Relaxed structures from a DFT study of these cases:
- S in place of one Ru atom in the top plane of the Ru(0001) surface
- S in place of one Ru atom 2.1 Å below the Ru(0001) surface
- S in place of one Ru atom 4.2 Å below the Ru(0001) surface

They can include metastable forms, forms that only their symmetry keeps from distorting, and reference structures, such as a clean host or a free molecule. Many lattices were held, and may come from another functional. Learned potentials proposed many of the starting structures, and made any amorphous part.

A slab (53 Ru and 1 S atoms), relaxed in rev-vdW-DF2 with the first 18 atoms held:
54
Lattice="8.127 0 0 -4.0635 7.0382 0 0 0 24.2" pbc="T T F"
Ru 0 1.564 5.5
Ru 2.709 1.564 5.5
Ru 5.418 1.564 5.5
Ru -1.355 3.91 5.5
Ru 1.354 3.91 5.5
Ru 4.064 3.91 5.5
Ru -2.709 6.256 5.5
Ru 0 6.256 5.5
Ru 2.709 6.256 5.5
Ru 1.355 0.782 7.637
Ru 4.064 0.782 7.637
Ru 6.772 0.782 7.637
Ru 0 3.128 7.637
Ru 2.709 3.128 7.637
Ru 5.418 3.128 7.637
Ru -1.355 5.474 7.637
Ru 1.355 5.474 7.637
Ru 4.064 5.474 7.637
Ru 0 1.564 9.763
Ru 2.708 1.563 9.763
Ru 5.417 1.564 9.755
Ru -1.356 3.911 9.755
Ru 1.354 3.908 9.756
Ru 4.063 3.91 9.751
Ru -2.709 6.258 9.763
Ru -0.002 6.257 9.757
Ru 2.71 6.257 9.756
Ru 1.355 0.781 11.926
Ru 4.067 0.778 11.919
Ru 6.771 0.779 11.915
Ru 0.002 3.13 11.915
Ru 2.706 3.127 11.909
Ru 5.416 3.129 11.93
Ru -1.349 5.472 11.919
Ru 1.355 5.474 11.933
Ru 4.063 5.476 11.909
Ru 4.057 3.913 14.011
Ru 0.009 1.558 14.06
Ru 2.712 1.563 14.064
Ru 5.418 1.577 14.051
Ru -1.366 3.903 14.051
Ru 1.358 3.901 14.061
Ru -2.707 6.253 14.064
Ru -0.004 6.258 14.06
Ru 2.718 6.256 14.061
Ru 4.019 0.698 16.131
Ru 6.832 0.69 16.133
Ru 1.357 0.781 16.144
S 5.735 2.949 16.135
Ru 0.109 3.121 16.134
Ru 2.659 3.133 16.116
Ru 1.36 5.47 16.102
Ru 4.034 5.515 16.117
Ru -1.305 5.554 16.131

A slab (53 Ru and 1 S atoms), relaxed in rev-vdW-DF2 with the first 18 atoms held:
54
Lattice="8.127 0 0 -4.0635 7.0382 0 0 0 24.2" pbc="T T F"
Ru 0 1.564 5.5
Ru 2.709 1.564 5.5
Ru 5.418 1.564 5.5
Ru -1.355 3.91 5.5
Ru 1.354 3.91 5.5
Ru 4.064 3.91 5.5
Ru -2.709 6.256 5.5
Ru 0 6.256 5.5
Ru 2.709 6.256 5.5
Ru 1.355 0.782 7.637
Ru 4.064 0.782 7.637
Ru 6.772 0.782 7.637
Ru 0 3.128 7.637
Ru 2.709 3.128 7.637
Ru 5.418 3.128 7.637
Ru -1.355 5.474 7.637
Ru 1.355 5.474 7.637
Ru 4.064 5.474 7.637
Ru 0.001 1.566 9.762
Ru 2.708 1.563 9.766
Ru 5.416 1.564 9.751
Ru -1.357 3.909 9.758
Ru 1.353 3.907 9.756
Ru 4.062 3.908 9.751
Ru -2.707 6.255 9.762
Ru -0.003 6.255 9.756
Ru 2.709 6.256 9.753
Ru 1.354 0.781 11.922
Ru 4.068 0.775 11.916
Ru 6.774 0.78 11.905
Ru -0.006 3.134 11.924
Ru 2.706 3.134 11.917
Ru 5.418 3.128 11.934
Ru -1.352 5.466 11.923
Ru 1.351 5.472 11.931
Ru 4.063 5.475 11.906
Ru 5.414 1.564 14.015
Ru 4.062 3.903 14.017
Ru 0.005 1.56 14.053
Ru 2.718 1.569 14.058
Ru -1.399 3.885 14.106
Ru 1.355 3.904 14.064
Ru -2.708 6.262 14.053
Ru -0.003 6.261 14.064
Ru 2.714 6.258 14.058
Ru 6.819 0.72 16.114
Ru 1.362 0.787 16.135
Ru 4.07 0.759 16.109
Ru 0.131 3.089 16.139
Ru 2.685 3.143 16.11
Ru 1.373 5.484 16.098
Ru 4.036 5.542 16.116
Ru -1.317 5.613 16.14
S 5.886 3.415 16.355

A slab (53 Ru and 1 S atoms), relaxed in rev-vdW-DF2 with the first 18 atoms held:
54
Lattice="8.127 0 0 -4.0635 7.0382 0 0 0 24.2" pbc="T T F"
Ru 0 1.564 5.5
Ru 2.709 1.564 5.5
Ru 5.418 1.564 5.5
Ru -1.355 3.91 5.5
Ru 1.354 3.91 5.5
Ru 4.064 3.91 5.5
Ru -2.709 6.256 5.5
Ru 0 6.256 5.5
Ru 2.709 6.256 5.5
Ru 1.355 0.782 7.637
Ru 4.064 0.782 7.637
Ru 6.772 0.782 7.637
Ru 0 3.128 7.637
Ru 2.709 3.128 7.637
Ru 5.418 3.128 7.637
Ru -1.355 5.474 7.637
Ru 1.355 5.474 7.637
Ru 4.064 5.474 7.637
Ru -0.001 1.563 9.753
Ru 2.71 1.563 9.752
Ru 5.418 1.564 9.785
Ru -1.355 3.91 9.753
Ru 1.355 3.91 9.757
Ru 4.065 3.91 9.753
Ru -2.709 6.256 9.752
Ru 0 6.257 9.752
Ru 2.71 6.258 9.753
Ru 1.355 0.778 11.914
Ru 4.069 0.785 11.899
Ru 6.768 0.786 11.899
Ru -0.005 3.125 11.917
Ru 2.717 3.125 11.917
Ru 5.419 3.122 11.899
Ru -1.357 5.477 11.914
Ru 1.356 5.482 11.917
Ru 4.068 5.477 11.915
Ru 0.041 1.572 14.053
Ru 2.672 1.572 14.054
Ru -1.326 3.941 14.053
Ru 1.356 3.911 14.064
Ru 4.039 3.941 14.053
Ru -0.012 6.219 14.054
Ru 2.724 6.219 14.054
Ru -2.707 6.257 14.051
S 5.418 1.563 14.58
Ru 1.356 0.789 16.119
Ru 0.014 3.136 16.124
Ru 2.699 3.136 16.124
Ru -1.347 5.47 16.119
Ru 1.357 5.46 16.124
Ru 4.059 5.471 16.119
Ru 4.011 0.751 16.171
Ru 6.829 0.751 16.169
Ru 5.42 3.191 16.169

A slab (53 Ru and 1 S atoms), relaxed in rev-vdW-DF2 with the first 18 atoms held:
54
Lattice="8.127 0 0 -4.0635 7.0382 0 0 0 24.2" pbc="T T F"
Ru 0 1.564 5.5
Ru 2.709 1.564 5.5
Ru 5.418 1.564 5.5
Ru -1.355 3.91 5.5
Ru 1.354 3.91 5.5
Ru 4.064 3.91 5.5
Ru -2.709 6.256 5.5
Ru 0 6.256 5.5
Ru 2.709 6.256 5.5
Ru 1.355 0.782 7.637
Ru 4.064 0.782 7.637
Ru 6.772 0.782 7.637
Ru 0 3.128 7.637
Ru 2.709 3.128 7.637
Ru 5.418 3.128 7.637
Ru -1.355 5.474 7.637
Ru 1.355 5.474 7.637
Ru 4.064 5.474 7.637
Ru -0.005 1.566 9.744
Ru -2.71 6.257 9.743
Ru 2.705 6.259 9.744
Ru 2.712 1.564 9.753
Ru 5.416 1.565 9.783
Ru -1.356 3.908 9.758
Ru 1.35 3.913 9.757
Ru 4.065 3.908 9.753
Ru 0.001 6.258 9.757
Ru 1.339 0.779 11.906
Ru 6.786 0.774 11.886
Ru -0.005 3.12 11.913
Ru 2.699 3.134 11.893
Ru -1.367 5.482 11.9
Ru 1.359 5.483 11.913
Ru 4.059 5.489 11.906
Ru 4.069 0.781 11.953
Ru 5.422 3.124 11.953
Ru 2.617 1.574 14.048
Ru -1.304 3.967 14.047
Ru 4.01 3.985 14.048
Ru -0.024 6.185 14.047
Ru -0.013 1.565 14.059
S 4.976 1.82 14.053
Ru 1.346 3.915 14.062
Ru -2.721 6.263 14.062
Ru 2.702 6.268 14.059
Ru 4.094 0.778 16.038
Ru 5.438 3.105 16.039
Ru 1.349 0.795 16.126
Ru 6.822 0.754 16.118
Ru -0.003 3.134 16.113
Ru 2.683 3.143 16.128
Ru -1.342 5.467 16.126
Ru 1.348 5.474 16.112
Ru 4.049 5.473 16.126

A slab (53 Ru and 1 S atoms), relaxed in rev-vdW-DF2 with the first 18 atoms held:
54
Lattice="8.127 0 0 -4.0635 7.0382 0 0 0 24.2" pbc="T T F"
Ru 0 1.564 5.5
Ru 2.709 1.564 5.5
Ru 5.418 1.564 5.5
Ru -1.355 3.91 5.5
Ru 1.354 3.91 5.5
Ru 4.064 3.91 5.5
Ru -2.709 6.256 5.5
Ru 0 6.256 5.5
Ru 2.709 6.256 5.5
Ru 1.355 0.782 7.637
Ru 4.064 0.782 7.637
Ru 6.772 0.782 7.637
Ru 0 3.128 7.637
Ru 2.709 3.128 7.637
Ru 5.418 3.128 7.637
Ru -1.355 5.474 7.637
Ru 1.355 5.474 7.637
Ru 4.064 5.474 7.637
Ru 2.709 1.554 9.741
Ru 2.709 6.256 9.745
Ru 0.01 1.559 9.756
Ru 5.408 1.559 9.756
Ru -1.355 3.907 9.752
Ru 1.343 3.913 9.756
Ru 4.075 3.914 9.756
Ru -2.701 6.261 9.756
Ru -0.008 6.261 9.756
S 2.712 3.568 11.756
Ru 1.348 0.762 11.938
Ru 4.07 0.761 11.938
Ru 6.773 0.777 11.926
Ru -0.071 3.1 11.93
Ru 5.488 3.1 11.93
Ru -1.354 5.47 11.937
Ru 1.323 5.518 11.933
Ru 4.095 5.519 11.933
Ru 0.006 1.545 14.066
Ru 2.709 1.542 14.107
Ru 5.412 1.544 14.066
Ru -1.354 3.901 14.081
Ru 1.367 3.863 14.066
Ru 4.05 3.863 14.065
Ru -2.701 6.241 14.08
Ru -0.008 6.24 14.08
Ru 2.709 6.246 14.076
Ru 1.356 0.757 16.14
Ru 4.062 0.757 16.14
Ru 6.772 0.759 16.125
Ru 0.011 3.117 16.121
Ru 2.709 3.1 16.128
Ru 5.407 3.116 16.121
Ru 1.355 5.446 16.121
Ru 4.063 5.446 16.121
Ru -1.354 5.452 16.131

A slab (53 Ru and 1 S atoms), relaxed in rev-vdW-DF2 with the first 18 atoms held:
54
Lattice="8.127 0 0 -4.0635 7.0382 0 0 0 24.2" pbc="T T F"
Ru 0 1.564 5.5
Ru 2.709 1.564 5.5
Ru 5.418 1.564 5.5
Ru -1.355 3.91 5.5
Ru 1.354 3.91 5.5
Ru 4.064 3.91 5.5
Ru -2.709 6.256 5.5
Ru 0 6.256 5.5
Ru 2.709 6.256 5.5
Ru 1.355 0.782 7.637
Ru 4.064 0.782 7.637
Ru 6.772 0.782 7.637
Ru 0 3.128 7.637
Ru 2.709 3.128 7.637
Ru 5.418 3.128 7.637
Ru -1.355 5.474 7.637
Ru 1.355 5.474 7.637
Ru 4.064 5.474 7.637
Ru 4.104 3.932 9.748
Ru 2.709 1.53 9.764
Ru -0.002 1.56 9.762
Ru 5.418 1.559 9.762
Ru -1.355 3.907 9.759
Ru 1.316 3.931 9.752
Ru -2.709 6.257 9.76
Ru -0.002 6.256 9.76
Ru 2.708 6.258 9.761
S 2.719 3.18 11.488
Ru 4.093 0.73 11.95
Ru 6.771 0.775 11.941
Ru -0.058 3.112 11.948
Ru 5.47 3.112 11.947
Ru -1.357 5.465 11.947
Ru 1.332 5.515 11.947
Ru 4.082 5.515 11.946
Ru 1.32 0.73 11.95
Ru 0.004 1.556 14.084
Ru 2.706 1.566 14.109
Ru 5.408 1.556 14.084
Ru -1.357 3.904 14.094
Ru 1.366 3.886 14.106
Ru 4.045 3.887 14.106
Ru -2.706 6.24 14.094
Ru -0.008 6.24 14.094
Ru 2.706 6.238 14.084
Ru 1.359 0.77 16.145
Ru 4.053 0.77 16.145
Ru 6.769 0.768 16.139
Ru 0.005 3.12 16.143
Ru 2.706 3.113 16.149
Ru 5.406 3.12 16.143
Ru -1.357 5.459 16.147
Ru 1.351 5.452 16.143
Ru 4.061 5.452 16.143
